YMnSiN (P4/nmm)

The starting structure is a guess, made by putting other elements into a known structure and scaling its cell.

PBEsol: plane-wave DFT (our DFT code), gave the structure
HSE06: hybrid DFT (our DFT code), at the PBEsol geometry
MACE-MPA-0: machine-learned potential, relaxed for itself
r2SCAN: meta-GGA DFT (VASP), at the PBEsol geometry

Computing times, on virtual CPUs of a shared AMD EPYC server
Method | k-points | One run
PBEsol (our DFT code) | 11×11×5 | 49 s on 1 CPU
r2SCAN (VASP) | 11×11×5 | not given
HSE06 (our DFT code) | 10×10×5 | 79 s on 12 CPUs
MACE-MPA-0 | n/a | under 1 s on 1 CPU
PBEsol+DMFT (w2dynamics) | 10×10×4 | not given
One run is the wall time to compute the 8-atom cell from scratch, at fixed geometry with those k-points, plus any analysis of its bands, orbitals and charges, which differs between methods. DMFT's k-points and times are for primitive cells, which can have fewer atoms, and one run covers its bands and all the iterations of its loop.

The formation energy's elemental references include antiferromagnetic fcc Mn. HSE06 tends to make a metal's bands too wide and its moments too large, so a GGA is often nearer to measurement. The density of states is a broadened average over interpolated bands, and can be 20% or more from the value at the Fermi level itself. The spins were started parallel, and another order may lie lower.

The crystal is tetragonal (P4/nmm). Its primitive cell in POSCAR format:
YMnSiN
1.0
3.6049 0 0
0 3.6049 0
0 0 8.3972
N Si Mn Y
2 2 2 2
Direct
0.5 0 0.6216
0 0.5 0.3784
0.5 0 0.832
0 0.5 0.168
0 0 0
0.5 0.5 0
0.5 0 0.3495
0 0.5 0.6505

Property | Method and value
Formation energy (eV/atom) | PBEsol gives −1.065, MACE-MPA-0 gives −1.005
Spin moment per atom (μB) | PBEsol gives 0.30, HSE06 gives 0.56, r2SCAN gives 0.41
Volume per atom (Å³) | PBEsol gives 13.64, MACE-MPA-0 gives 13.95
Bulk modulus (GPa) | PBEsol gives 163, MACE-MPA-0 gives 137
Density of states at E_F (states/eV per atom) | PBEsol gives 0.48, HSE06 gives 0.30, r2SCAN gives 0.41
Shear modulus (GPa) | PBEsol gives 71, MACE-MPA-0 gives 68
Debye temperature from elasticity (K) | PBEsol gives 492, MACE-MPA-0 gives 482
Highest phonon at Γ (cm⁻¹) | PBEsol gives 811, MACE-MPA-0 gives 762

It has no band gap in PBEsol, and the states at the Fermi level are mainly Mn d. It has none in HSE06 either. Dynamical mean-field theory (PBEsol+DMFT in w2dynamics; U = 6.8 eV and J = 0.76 eV on Mn d; a static U of 6 eV on N p) describes the paramagnet at 600 K. Such results depend on U and J, and some true Mott insulators stay metals. The paramagnet is a metal whose quasiparticles are damped, so its mass enhancement is rough. It has a mass enhancement of 3.7 and unscreened d moments of up to 1.4 μB.

At 0 K, PBEsol finds no imaginary vibration at the zone centre.